Relaxed structures: P4/nmm InBi(001) on Fm-3m Cu(111)

4 cells of InBi(001) on 17 of Cu(111), with [110] along [2-31]; the film is strained by +2.6% and −3.5% in the plane and +1.2% along its normal. The learned potential PET-MAD placed the film on the substrate, for up to three pairs of terminations. DFT then relaxed up to 6 Å on each side of the interface, with the rest of the substrate held and the rest of the film rigid, and the same atoms of each slab alone.

The interface (24 Bi, 102 Cu and 24 In atoms), relaxed in r2SCAN+rVV10:
150
Lattice="-1.262 6.5574 0 -13.8817 -2.1858 0 0 0 40.32" pbc="T T F"
Cu -12.619 -1.462 6.953
Cu -10.095 -1.462 6.953
Cu -13.881 0.724 6.953
Cu -11.357 0.724 6.953
Cu -8.833 0.724 6.953
Cu -6.309 0.724 6.953
Cu -3.785 0.724 6.953
Cu -1.261 0.724 6.953
Cu -12.619 2.91 6.953
Cu -10.095 2.91 6.953
Cu -7.571 2.909 6.953
Cu -5.047 2.91 6.953
Cu -2.523 2.909 6.953
Cu -8.833 5.095 6.953
Cu -6.309 5.095 6.953
Cu -3.785 5.095 6.953
Cu -1.261 5.095 6.953
Cu -13.882 -0.734 8.98
Cu -11.358 -0.734 8.98
Cu -8.834 -0.734 8.98
Cu -6.31 -0.734 8.98
Cu -12.62 1.452 8.98
Cu -10.096 1.452 8.98
Cu -7.572 1.452 8.98
Cu -5.048 1.452 8.98
Cu -2.524 1.452 8.98
Cu -13.882 3.638 8.98
Cu -11.358 3.638 8.98
Cu -8.834 3.638 8.98
Cu -6.31 3.638 8.98
Cu -3.786 3.638 8.98
Cu -1.262 3.638 8.98
Cu -5.048 5.824 8.98
Cu -2.524 5.824 8.98
Cu -13.877 -2.184 11.013
Cu -12.615 0.002 11.013
Cu -10.091 0.002 11.013
Cu -7.567 0.002 11.013
Cu -5.043 0.002 11.013
Cu -2.519 0.002 11.013
Cu -13.877 2.188 11.013
Cu -11.353 2.188 11.013
Cu -8.829 2.188 11.013
Cu -6.305 2.188 11.013
Cu -3.781 2.188 11.013
Cu -1.257 2.188 11.013
Cu -12.615 4.374 11.013
Cu -10.091 4.374 11.013
Cu -7.567 4.374 11.013
Cu -5.043 4.374 11.013
Cu -2.519 4.374 11.013
Cu -10.097 -1.451 13.06
Cu -12.624 -1.446 13.062
Cu -13.882 0.732 13.064
Cu -11.361 0.736 13.062
Cu -8.835 0.741 13.069
Cu -6.313 0.742 13.079
Cu -3.799 0.734 13.069
Cu -1.265 0.73 13.065
Cu -12.621 2.921 13.063
Cu -10.099 2.929 13.069
Cu -7.579 2.921 13.065
Cu -5.051 2.917 13.068
Cu -2.529 2.924 13.063
Cu -8.835 5.107 13.066
Cu -6.314 5.112 13.07
Cu -3.788 5.107 13.075
Cu -1.273 5.105 13.065
Cu -13.882 -0.741 15.115
Cu -11.359 -0.73 15.099
Cu -8.83 -0.723 15.101
Cu -6.315 -0.718 15.122
Cu -12.615 1.459 15.111
Cu -10.104 1.469 15.107
Cu -7.577 1.468 15.132
Cu -5.053 1.46 15.149
Cu -2.533 1.451 15.091
Cu -13.891 3.642 15.091
Cu -11.361 3.643 15.119
Cu -8.838 3.646 15.122
Cu -6.314 3.643 15.096
Cu -3.787 3.635 15.118
Cu -1.264 3.638 15.101
Cu -5.052 5.834 15.122
Cu -2.524 5.829 15.138
Cu -12.627 -0.006 17.146
Cu -10.136 -0.003 17.103
Cu -13.899 2.154 17.119
Cu -1.241 2.178 17.109
Cu -12.622 4.393 17.125
Cu -7.612 4.378 17.122
Cu -5.027 4.363 17.125
Cu -7.577 0.01 17.172
Cu -5.059 -0.004 17.191
Cu -2.524 -0.028 17.171
Cu -11.374 2.193 17.193
Cu -8.856 2.213 17.172
Cu -6.321 2.19 17.19
Cu -3.798 2.174 17.171
Cu -10.114 4.383 17.158
Cu -2.523 4.353 17.161
Cu -1.26 6.541 17.197
Bi -9.125 0.62 19.486
Bi -2.303 1.566 19.489
Bi -13.293 3.274 19.488
Bi -6.339 4.347 19.494
In -7.141 -0.838 21.347
In -0.215 0.243 21.343
In -11.248 1.898 21.344
In -10.587 -1.341 21.385
In -4.308 2.965 21.369
In -0.845 3.51 21.398
In -3.684 -0.321 21.466
In -7.746 2.478 21.486
Bi -12.666 -0.031 23.253
Bi -5.728 1.054 23.303
Bi -9.854 3.809 23.272
Bi -2.869 4.885 23.279
Bi -9.194 0.522 24.687
Bi -2.253 1.615 24.687
Bi -13.295 3.254 24.687
Bi -6.354 4.347 24.687
In -10.617 -1.391 26.626
In -7.144 -0.844 26.56
In -3.676 -0.298 26.626
In -0.203 0.249 26.56
In -11.246 1.888 26.56
In -7.778 2.434 26.626
In -4.305 2.981 26.56
In -0.837 3.527 26.626
Bi -12.667 -0.022 28.499
Bi -5.726 1.071 28.499
Bi -9.827 3.803 28.499
Bi -2.886 4.896 28.499
Bi -9.194 0.526 29.853
Bi -2.253 1.619 29.853
Bi -13.296 3.258 29.853
Bi -6.355 4.351 29.853
In -7.143 -0.838 31.702
In -0.203 0.255 31.702
In -11.245 1.894 31.702
In -4.304 2.987 31.702
In -10.621 -1.387 31.784
In -3.681 -0.294 31.784
In -7.782 2.438 31.784
In -0.841 3.531 31.784
Bi -12.672 -0.014 33.55
Bi -5.731 1.079 33.55
Bi -9.833 3.811 33.55
Bi -2.892 4.904 33.55

The strained slab of P4/nmm InBi(001) alone (24 Bi and 24 In atoms), relaxed in r2SCAN+rVV10:
48
Lattice="-1.262 6.5574 0 -13.8817 -2.1858 0 0 0 28" pbc="T T F"
Bi -9.182 0.519 6.965
Bi -2.243 1.614 6.964
Bi -13.287 3.253 6.964
Bi -6.347 4.346 6.965
In -7.151 -0.857 8.776
In -0.21 0.238 8.773
In -11.253 1.875 8.77
In -4.312 2.969 8.771
In -10.627 -1.384 8.858
In -3.686 -0.289 8.858
In -7.787 2.442 8.861
In -0.847 3.537 8.86
Bi -12.703 -0.028 10.732
Bi -5.763 1.065 10.733
Bi -9.866 3.796 10.733
Bi -2.925 4.889 10.732
Bi -9.201 0.514 12.092
Bi -2.26 1.607 12.092
Bi -13.303 3.247 12.092
Bi -6.362 4.34 12.092
In -10.624 -1.399 14.032
In -7.151 -0.852 13.965
In -3.684 -0.306 14.032
In -0.211 0.241 13.965
In -11.253 1.88 13.965
In -7.785 2.427 14.032
In -4.312 2.973 13.965
In -0.844 3.519 14.032
Bi -12.674 -0.03 15.904
Bi -5.733 1.063 15.904
Bi -9.834 3.795 15.904
Bi -2.893 4.888 15.904
Bi -9.201 0.518 17.259
Bi -2.26 1.611 17.259
Bi -13.303 3.25 17.259
Bi -6.362 4.343 17.259
In -7.15 -0.846 19.108
In -0.21 0.247 19.108
In -11.252 1.887 19.108
In -4.311 2.979 19.108
In -10.629 -1.395 19.189
In -3.688 -0.302 19.189
In -7.789 2.43 19.189
In -0.848 3.523 19.189
Bi -12.679 -0.022 20.955
Bi -5.738 1.071 20.955
Bi -9.84 3.803 20.955
Bi -2.899 4.896 20.955
